Relaxed structures: Fm-3m CsH(100) on Pcca BiGaO3(100)

5 cells of CsH(100) on 2 of BiGaO3(100), with [031] along [001]; the film is strained by +3.0% and −1.1% in the plane and +0.1% along its normal. The learned potential PET-MAD placed the film on the substrate, for up to three pairs of terminations. DFT then relaxed up to 6 Å on each side of the interface, with the rest of the substrate held and the rest of the film rigid, and the same atoms of each slab alone.

The interface (28 Bi, 30 Cs, 28 Ga, 30 H and 84 O atoms), relaxed in r2SCAN+rVV10:
200
Lattice="0 9.8779 0 -10.2863 0 0 0 0 50.4" pbc="T T F"
O -6.607 4.163 6.865
O -1.464 4.163 6.865
O -7.17 6.975 6.972
O -2.027 6.975 6.972
O -8.633 9.649 6.987
O -3.49 9.649 6.987
Bi -5.5 5.827 7.317
Bi -0.357 5.827 7.317
Bi -10.026 1.045 7.75
Bi -4.883 1.045 7.75
Ga -7.618 8.46 7.888
Ga -2.475 8.46 7.888
Ga -7.536 3.908 8.391
Ga -2.393 3.908 8.391
O -6.074 9.347 8.5
O -0.931 9.347 8.5
O -9.313 4.083 8.568
O -4.17 4.083 8.568
O -6.884 2.423 9.263
O -1.741 2.423 9.263
O -6.596 5.306 9.471
O -1.452 5.306 9.471
O -8.332 7.8 9.494
O -3.189 7.8 9.494
O -9.204 0.722 9.745
O -4.06 0.722 9.745
Bi -10.244 3.749 10.543
Bi -5.101 3.749 10.543
Ga -7.721 6.405 10.55
Ga -2.578 6.405 10.55
Bi -10.248 8.764 10.482
Bi -5.105 8.764 10.482
Ga -7.69 1.407 10.578
Ga -2.547 1.407 10.578
O -9.201 5.54 11.234
O -4.058 5.54 11.234
O -6.373 0.478 11.426
O -1.23 0.478 11.426
O -8.448 2.521 11.875
O -3.305 2.521 11.875
O -6.964 7.296 11.995
O -1.821 7.296 11.995
O -6.33 4.435 12.4
O -1.187 4.435 12.4
O -9.099 9.374 12.4
O -3.956 9.374 12.4
Bi -5.143 1.125 13.241
Bi 0 1.125 13.241
Ga -7.715 3.549 13.241
Ga -2.572 3.549 13.241
Bi -5.143 6.064 13.241
Bi 0 6.064 13.241
Ga -7.715 8.488 13.241
Ga -2.572 8.488 13.241
O -9.099 4.435 14.082
O -3.956 4.435 14.082
O -6.33 9.374 14.082
O -1.187 9.374 14.082
O -6.997 2.47 14.594
O -1.854 2.47 14.594
O -8.432 7.408 14.594
O -3.289 7.408 14.594
O -9.099 0.504 15.107
O -3.956 0.504 15.107
O -6.33 5.443 15.107
O -1.187 5.443 15.107
Ga -7.715 1.39 15.948
Ga -2.572 1.39 15.948
Bi -5.143 3.814 15.948
Bi 0 3.814 15.948
Ga -7.715 6.329 15.948
Ga -2.572 6.329 15.948
Bi -5.143 8.753 15.948
Bi 0 8.753 15.948
O -6.33 0.504 16.789
O -1.187 0.504 16.789
O -9.099 5.443 16.789
O -3.956 5.443 16.789
O -8.432 2.47 17.301
O -3.289 2.47 17.301
O -6.997 7.408 17.301
O -1.854 7.408 17.301
O -6.33 4.435 17.813
O -1.187 4.435 17.813
O -9.099 9.374 17.813
O -3.956 9.374 17.813
Bi -5.143 1.125 18.654
Bi 0 1.125 18.654
Ga -7.715 3.549 18.654
Ga -2.572 3.549 18.654
Bi -5.143 6.064 18.654
Bi 0 6.064 18.654
Ga -7.715 8.488 18.654
Ga -2.572 8.488 18.654
O -9.099 4.435 19.495
O -3.956 4.435 19.495
O -6.33 9.374 19.495
O -1.187 9.374 19.495
O -8.459 7.324 19.929
O -3.31 7.314 19.916
O -7.021 2.529 20.04
O -1.879 2.524 20.038
O -9.073 0.45 20.489
O -3.935 0.423 20.491
O -6.163 5.628 20.717
O -0.999 5.596 20.722
Ga -7.775 1.416 21.325
Ga -2.646 1.411 21.312
Bi -10.277 3.76 21.334
Ga -2.542 6.41 21.33
Bi -5.181 3.802 21.377
Ga -7.706 6.415 21.357
Bi -5.23 8.751 21.437
Bi -0.051 8.771 21.44
O -6.281 0.695 22.144
O -1.135 0.718 22.137
O -8.722 5.173 22.305
O -3.565 5.191 22.289
O -7.196 7.749 22.54
O -2.024 7.762 22.499
O -8.59 2.376 22.686
O -3.494 2.357 22.671
O -0.958 3.713 23.371
O -6.086 3.828 23.417
Ga -2.76 3.887 23.411
O -4.298 9.35 23.42
O -9.424 9.41 23.404
Ga -7.885 3.911 23.477
Ga -2.715 8.555 24.024
Bi -5.451 1.143 24.085
Bi -0.309 1.209 24.061
Ga -7.942 8.476 24.087
Bi -10.121 5.776 24.719
Bi -4.685 5.958 24.91
O -6.87 9.7 24.941
O -1.755 9.828 24.899
O -3.382 4.354 25.039
O -8.701 4.25 25.064
O -8.62 7.207 25.224
O -3.147 7.333 25.325
H -0.263 5.515 26.572
H -4.923 5.781 26.798
Cs -8.187 1.604 27.104
Cs -0.594 8.45 27.302
Cs -4.972 9.006 27.417
H -5.329 2.058 27.505
Cs -2.731 3.456 27.623
Cs -7.715 5.735 27.608
H -0.704 1.439 28.03
H -7.846 8.63 28.085
H -0.738 7.359 30.608
Cs -5.716 2.403 30.675
H -6.876 5.422 30.721
H -4.639 9.316 30.699
Cs -1.544 0.588 30.782
Cs -9.96 4.343 30.821
H -8.714 1.599 30.937
H -2.697 3.529 30.863
Cs -3.798 6.39 30.871
Cs -7.91 8.497 30.919
H -1.649 0.493 33.942
Cs -8.849 1.481 33.942
H -5.763 2.469 33.942
Cs -2.678 3.457 33.942
H -9.878 4.444 33.942
Cs -6.792 5.432 33.942
H -3.706 6.42 33.942
Cs -0.62 7.408 33.942
H -7.821 8.396 33.942
Cs -4.735 9.383 33.942
Cs -1.649 0.493 37.103
H -8.849 1.481 37.103
Cs -5.763 2.469 37.103
H -2.678 3.457 37.103
Cs -9.878 4.444 37.103
H -6.792 5.432 37.103
Cs -3.706 6.42 37.103
H -0.62 7.408 37.103
Cs -7.821 8.396 37.103
H -4.735 9.383 37.103
H -1.641 0.492 40.288
Cs -8.861 1.489 40.272
H -5.756 2.468 40.288
Cs -2.69 3.465 40.272
H -9.87 4.443 40.288
Cs -6.804 5.441 40.272
H -3.699 6.419 40.288
Cs -0.632 7.416 40.272
H -7.813 8.394 40.288
Cs -4.747 9.392 40.272
Cs -1.649 0.491 43.43
H -8.846 1.474 43.36
Cs -5.764 2.466 43.43
H -2.674 3.45 43.36
Cs -9.879 4.442 43.43
H -6.789 5.426 43.36
Cs -3.707 6.418 43.43
H -0.617 7.401 43.36
Cs -7.821 8.393 43.43
H -4.732 9.377 43.36

The strained slab of Fm-3m CsH(100) alone (30 Cs and 30 H atoms), relaxed in r2SCAN+rVV10:
60
Lattice="0 9.8779 0 -10.2863 0 0 0 0 30.24" pbc="T T F"
Cs -8.855 1.468 7.193
Cs -2.686 3.447 7.203
Cs -6.8 5.423 7.196
Cs -0.632 7.397 7.203
Cs -4.741 9.372 7.205
H -1.669 0.473 7.297
H -5.784 2.452 7.293
H -9.894 4.424 7.296
H -3.726 6.395 7.292
H -7.842 8.376 7.293
H -8.866 1.453 10.335
H -2.692 3.445 10.339
H -6.807 5.41 10.337
H -0.641 7.387 10.341
H -4.75 9.369 10.333
Cs -1.649 0.489 10.39
Cs -5.769 2.459 10.381
Cs -9.885 4.426 10.382
Cs -3.722 6.407 10.385
Cs -7.833 8.378 10.381
H -1.643 0.486 13.559
Cs -8.843 1.474 13.559
H -5.758 2.462 13.559
Cs -2.672 3.449 13.559
H -9.872 4.437 13.559
Cs -6.786 5.425 13.559
H -3.7 6.413 13.559
Cs -0.614 7.401 13.559
H -7.815 8.388 13.559
Cs -4.729 9.376 13.559
Cs -1.643 0.486 16.72
H -8.843 1.474 16.72
Cs -5.758 2.462 16.72
H -2.672 3.449 16.72
Cs -9.872 4.437 16.72
H -6.786 5.425 16.72
Cs -3.7 6.413 16.72
H -0.614 7.401 16.72
Cs -7.815 8.388 16.72
H -4.729 9.376 16.72
H -1.635 0.485 19.904
Cs -8.855 1.482 19.889
H -5.75 2.46 19.904
Cs -2.684 3.458 19.889
H -9.864 4.436 19.904
Cs -6.798 5.433 19.889
H -3.693 6.412 19.904
Cs -0.626 7.409 19.889
H -7.807 8.387 19.904
Cs -4.741 9.384 19.889
Cs -1.643 0.484 23.047
H -8.84 1.467 22.977
Cs -5.758 2.459 23.047
H -2.668 3.443 22.977
Cs -9.873 4.435 23.047
H -6.783 5.418 22.977
Cs -3.701 6.41 23.047
H -0.611 7.394 22.977
Cs -7.815 8.386 23.047
H -4.726 9.37 22.977
